Relaxed structures: P4/nmm CaHBr(001) on R-3 La4Ti3O12(10-14)

4 cells of CaHBr(001) on 1 of La4Ti3O12(10-14), with [110] along [1-210]; the film is strained by +2.2% and −0.6% in the plane and −1.2% along its normal. The learned potential PET-MAD placed the film on the substrate, for up to three pairs of terminations. DFT then relaxed up to 6 Å on each side of the interface, with the rest of the substrate held and the rest of the film rigid, and the same atoms of each slab alone.

The interface (24 Br, 24 Ca, 24 H, 20 La, 60 O and 15 Ti atoms), relaxed in r2SCAN+rVV10:
167
Lattice="5.5496 0 0 0 10.8004 0 0 0 56" pbc="T T F"
O 0.248 5.388 6.841
O 3.499 6.895 7.121
La 2.281 4.884 7.511
Ti 5.168 6.651 7.994
O 5.436 8.558 8.392
O 1.618 10.687 8.409
La 2.636 8.349 8.727
O 1.369 6.355 9.005
O 1.364 3.321 9.069
Ti 0.116 10.243 9.335
O 3.977 3.528 9.415
O 4.219 6.295 9.536
La 2.8 1.381 9.904
O 5.262 1.197 9.98
O 3.785 9.83 10.209
Ti 0.018 3.215 10.27
O 1.006 9.719 10.812
La 2.8 4.988 11.05
O 2.484 7.594 11.155
O 0.377 4.798 11.262
La 0.034 7.266 11.309
O 1.51 2.439 11.631
Ti 2.813 9.216 11.946
O 4.236 2.857 12.013
O 3.073 0.432 12.454
La 5.547 0.335 12.563
O 4.377 8.87 12.828
O 4.01 6.045 12.875
Ti 2.775 2.246 13.107
O 1.539 9.247 13.338
O 1.173 6.421 13.386
La 0 4.16 13.686
O 2.454 4.064 13.754
O 1.229 1.687 14.168
Ti 2.775 6.063 14.274
O 4.001 2.016 14.614
La 0 7.913 14.9
O 5.183 10.452 14.974
O 3.141 7.691 15.108
La 2.775 10.23 15.182
O 4.324 5.327 15.467
Ti 0 1.28 15.808
O 1.546 5.656 15.914
O 0.32 3.279 16.328
La 2.775 3.184 16.396
O 1.602 0.922 16.696
O 1.236 8.897 16.744
Ti 0 5.097 16.975
O 4.314 1.298 17.207
O 3.948 9.273 17.254
O 5.229 6.916 17.623
La 2.775 7.011 17.555
O 4.004 4.538 18.037
Ti 0 8.914 18.142
O 1.226 4.868 18.483
O 2.409 2.503 18.842
La 2.775 10.764 18.769
O 0.366 10.543 18.977
La 0 2.282 19.051
O 1.549 8.179 19.336
Ti 2.775 4.132 19.677
O 4.321 8.508 19.783
O 3.095 6.13 20.196
La 0 6.035 20.264
O 4.01 0.948 20.612
O 4.377 3.773 20.565
Ti 2.775 7.949 20.844
O 1.542 4.163 21.07
O 1.165 1.328 21.208
La 0.017 9.86 21.382
O 2.501 9.749 21.504
O 1.302 7.313 21.912
Ti 2.763 0.999 22.033
O 4.032 7.686 22.308
O 5.208 5.356 22.743
La 0.009 2.919 22.788
La 2.791 5.209 22.807
O 3.039 2.625 22.86
O 4.565 0.464 23.115
Ti 0.046 7.009 23.641
O 1.85 0.329 23.763
O 0.316 9.001 23.888
La 2.824 8.858 24.042
O 1.661 6.721 24.494
Ti 5.485 10.764 24.596
O 1.415 4.042 24.679
O 4.281 6.94 24.868
O 4.21 3.765 25.004
O 0.204 1.68 25.336
La 2.877 1.796 25.357
O 4.02 10.334 25.548
Ti 0.309 3.578 26.095
La 3.118 5.431 26.172
O 1.855 3.088 27.086
O 5.18 4.901 27.178
Br 1.864 10.482 28.21
Br 4.628 2.201 28.358
Br 4.679 7.967 28.357
Br 2.066 5.472 28.903
Ca 1.924 2.489 29.403
Ca 4.841 5.254 29.62
Ca 4.742 10.549 29.774
Ca 2.008 8.049 29.947
H 0.604 1.161 30.92
H 3.327 1.152 30.928
H 0.601 3.833 30.879
H 3.424 3.846 30.904
H 0.58 6.638 31.058
H 3.458 6.66 31.087
H 0.588 9.323 31.062
H 3.382 9.335 31.077
Ca 4.76 2.538 32.184
Ca 2.029 5.207 32.19
Ca 1.986 10.702 32.325
Ca 4.779 7.927 32.383
Br 2.001 2.547 33.56
Br 4.776 5.247 33.56
Br 2.001 7.947 33.56
Br 4.776 10.647 33.56
Br 4.78 2.546 36.191
Br 2.006 5.246 36.191
Br 4.78 7.946 36.191
Br 2.006 10.646 36.191
Ca 2.004 2.546 37.488
Ca 4.779 5.246 37.488
Ca 2.004 7.946 37.488
Ca 4.779 10.646 37.488
H 0.614 1.197 38.769
H 3.391 1.193 38.769
H 0.616 3.893 38.769
H 3.389 3.897 38.769
H 0.614 6.598 38.769
H 3.391 6.593 38.769
H 0.616 9.293 38.769
H 3.389 9.298 38.769
Ca 4.776 2.547 40.049
Ca 2.001 5.247 40.049
Ca 4.776 7.947 40.049
Ca 2.001 10.647 40.049
Br 2.001 2.547 41.345
Br 4.776 5.247 41.345
Br 2.001 7.947 41.345
Br 4.776 10.647 41.345
Br 4.78 2.546 43.977
Br 2.006 5.246 43.977
Br 4.78 7.946 43.977
Br 2.006 10.646 43.977
Ca 1.995 2.547 45.261
Ca 4.77 5.247 45.261
Ca 1.995 7.947 45.261
Ca 4.77 10.647 45.261
H 0.612 1.199 46.545
H 3.383 1.195 46.546
H 0.609 3.895 46.546
H 3.387 3.899 46.545
H 0.612 6.599 46.545
H 3.383 6.595 46.546
H 0.609 9.295 46.546
H 3.387 9.3 46.545
Ca 4.774 2.551 47.819
Ca 1.999 5.251 47.819
Ca 4.774 7.951 47.819
Ca 1.999 10.651 47.819
Br 2 2.552 49.164
Br 4.775 5.252 49.164
Br 2 7.952 49.164
Br 4.775 10.652 49.164

The strained slab of P4/nmm CaHBr(001) alone (24 Br, 24 Ca and 24 H atoms), relaxed in r2SCAN+rVV10:
72
Lattice="5.5496 0 0 0 10.8004 0 0 0 34.56" pbc="T T F"
Br 4.806 2.527 6.883
Br 2.031 5.227 6.883
Br 4.806 7.927 6.883
Br 2.031 10.627 6.883
Ca 2.03 2.526 8.225
Ca 4.804 5.227 8.225
Ca 2.03 7.927 8.225
Ca 4.804 10.627 8.225
H 0.642 1.174 9.501
H 3.418 1.173 9.502
H 0.643 3.873 9.502
H 3.416 3.874 9.501
H 0.642 6.574 9.501
H 3.418 6.573 9.502
H 0.643 9.273 9.502
H 3.416 9.274 9.501
Ca 4.805 2.524 10.786
Ca 2.03 5.224 10.786
Ca 4.805 7.924 10.786
Ca 2.03 10.624 10.786
Br 2.032 2.522 12.072
Br 4.807 5.223 12.072
Br 2.032 7.923 12.072
Br 4.807 10.623 12.072
Br 4.811 2.522 14.704
Br 2.037 5.222 14.704
Br 4.811 7.922 14.704
Br 2.037 10.622 14.704
Ca 2.035 2.521 16.001
Ca 4.81 5.221 16.001
Ca 2.035 7.921 16.001
Ca 4.81 10.621 16.001
H 0.645 1.173 17.282
H 3.422 1.169 17.282
H 0.647 3.869 17.282
H 3.42 3.873 17.282
H 0.645 6.573 17.282
H 3.422 6.569 17.282
H 0.647 9.269 17.282
H 3.42 9.273 17.282
Ca 4.807 2.523 18.562
Ca 2.032 5.223 18.562
Ca 4.807 7.923 18.562
Ca 2.032 10.623 18.562
Br 2.032 2.522 19.858
Br 4.807 5.223 19.858
Br 2.032 7.923 19.858
Br 4.807 10.623 19.858
Br 4.811 2.522 22.49
Br 2.037 5.222 22.49
Br 4.811 7.922 22.49
Br 2.037 10.622 22.49
Ca 2.026 2.523 23.774
Ca 4.801 5.223 23.774
Ca 2.026 7.923 23.774
Ca 4.801 10.623 23.774
H 0.643 1.175 25.058
H 3.414 1.17 25.058
H 0.64 3.87 25.058
H 3.418 3.875 25.058
H 0.643 6.575 25.058
H 3.414 6.571 25.058
H 0.64 9.271 25.058
H 3.418 9.275 25.058
Ca 4.805 2.526 26.332
Ca 2.03 5.226 26.332
Ca 4.805 7.927 26.332
Ca 2.03 10.627 26.332
Br 2.031 2.528 27.677
Br 4.806 5.228 27.677
Br 2.031 7.928 27.677
Br 4.806 10.628 27.677

The interface (24 Br, 24 Ca, 24 H, 20 La, 60 O and 15 Ti atoms), relaxed in r2SCAN+rVV10:
167
Lattice="5.5496 0 0 0 10.8004 0 0 0 57.6" pbc="T T F"
O 5.124 5.248 7.232
La 5.199 3.057 7.727
O 4.414 0.734 8.261
Ti 5.392 6.598 8.419
O 5.278 8.518 8.379
O 1.58 10.659 8.554
La 2.609 8.466 9.085
O 1.194 3.181 9.259
O 1.391 6.423 9.289
Ti 5.471 10.429 9.259
O 4.096 3.354 9.675
O 4.173 6.457 9.725
La 2.748 1.23 10.111
O 3.855 9.797 10.493
O 0.038 1.12 10.56
Ti 0.077 3.112 10.835
O 1.105 9.56 10.941
La 2.774 5.04 11.068
O 0.352 4.849 11.466
O 2.547 7.534 11.452
La 0.008 7.34 11.655
O 1.744 2.701 11.842
Ti 2.744 9.196 12.183
O 4.412 2.777 12.345
O 2.99 0.451 12.642
La 5.545 0.202 12.78
O 4.377 8.87 13.104
O 4.01 6.045 13.151
Ti 2.775 2.246 13.383
O 1.539 9.247 13.615
O 1.173 6.421 13.662
O 2.454 4.064 14.031
La 0 4.16 13.962
O 1.229 1.687 14.444
Ti 2.775 6.063 14.55
O 4.001 2.016 14.891
La 0 7.913 15.176
O 5.183 10.452 15.25
O 3.141 7.691 15.384
La 2.775 10.23 15.458
O 4.324 5.327 15.744
Ti 0 1.28 16.085
O 1.546 5.656 16.19
O 0.32 3.279 16.604
La 2.775 3.184 16.672
O 1.602 0.922 16.973
O 1.236 8.897 17.02
Ti 0 5.097 17.252
O 4.314 1.298 17.483
O 3.948 9.273 17.531
La 2.775 7.011 17.831
O 5.229 6.916 17.899
O 4.004 4.538 18.313
Ti 0 8.914 18.419
O 1.226 4.868 18.759
La 2.775 10.764 19.045
O 2.409 2.503 19.119
La 0 2.282 19.327
O 0.366 10.543 19.253
O 1.549 8.179 19.613
Ti 2.775 4.132 19.953
O 4.321 8.508 20.059
La 0 6.035 20.541
O 3.095 6.13 20.473
O 4.377 3.773 20.841
O 4.01 0.948 20.889
Ti 2.775 7.949 21.12
O 1.196 1.284 21.431
O 1.556 4.194 21.361
La 0.01 9.961 21.739
O 2.586 9.741 21.882
O 1.131 7.44 22.149
Ti 2.826 0.992 22.323
O 3.828 7.489 22.649
La 0.025 2.846 22.878
O 2.994 2.659 23.074
O 5.224 5.328 23.058
La 2.806 5.15 23.431
O 4.457 0.633 23.575
Ti 5.489 7.065 23.672
O 1.689 0.403 24.031
O 5.516 9.065 23.988
La 2.841 8.958 24.396
O 1.492 6.833 24.78
O 1.407 3.764 24.85
O 4.344 6.982 25.223
O 4.216 3.723 25.252
Ti 0.115 10.554 25.266
La 2.946 1.717 25.437
O 3.999 10.364 25.972
O 0.37 1.678 26.212
Ti 0.197 3.571 26.155
O 1.167 9.453 26.26
La 0.379 7.128 26.752
O 0.406 4.916 27.394
Br 3.07 5.584 29.509
Br 3.047 0.093 29.581
Br 0.271 2.714 29.649
Br 0.268 8.259 29.702
Ca 0.284 5.453 30.783
Ca 3.054 2.786 30.911
Ca 0.278 0.135 30.955
Ca 3.054 8.221 30.987
H 1.674 4.165 32.147
H 4.439 4.165 32.149
H 1.679 1.46 32.215
H 4.428 1.459 32.217
H 1.655 6.84 32.167
H 4.457 6.842 32.171
H 1.664 9.561 32.214
H 4.443 9.562 32.214
Ca 0.28 2.823 33.448
Ca 3.057 5.504 33.441
Ca 3.055 0.118 33.495
Ca 0.28 8.191 33.473
Br 0.281 0.111 34.754
Br 3.056 2.811 34.754
Br 0.281 5.511 34.754
Br 3.056 8.211 34.754
Br 3.06 0.11 37.386
Br 0.286 2.81 37.386
Br 3.06 5.51 37.386
Br 0.286 8.211 37.386
Ca 0.284 0.11 38.683
Ca 3.059 2.81 38.683
Ca 0.284 5.51 38.683
Ca 3.059 8.21 38.683
H 1.669 1.462 39.964
H 4.445 1.457 39.964
H 1.671 4.157 39.964
H 4.444 4.162 39.964
H 1.669 6.862 39.964
H 4.445 6.857 39.964
H 1.671 9.558 39.964
H 4.444 9.562 39.964
Ca 3.056 0.111 41.244
Ca 0.281 2.811 41.244
Ca 3.056 5.511 41.244
Ca 0.281 8.211 41.244
Br 0.281 0.111 42.54
Br 3.056 2.811 42.54
Br 0.281 5.511 42.54
Br 3.056 8.211 42.54
Br 3.06 0.11 45.172
Br 0.286 2.81 45.172
Br 3.06 5.51 45.172
Br 0.286 8.211 45.172
Ca 0.275 0.111 46.456
Ca 3.05 2.811 46.456
Ca 0.275 5.511 46.456
Ca 3.05 8.212 46.456
H 1.667 1.464 47.74
H 4.438 1.459 47.741
H 1.663 4.159 47.741
H 4.442 4.164 47.74
H 1.667 6.864 47.74
H 4.438 6.859 47.741
H 1.663 9.559 47.741
H 4.442 9.564 47.74
Ca 3.054 0.115 49.014
Ca 0.279 2.815 49.014
Ca 3.054 5.515 49.014
Ca 0.279 8.215 49.014
Br 0.28 0.116 50.359
Br 3.055 2.816 50.359
Br 0.28 5.516 50.359
Br 3.055 8.216 50.359
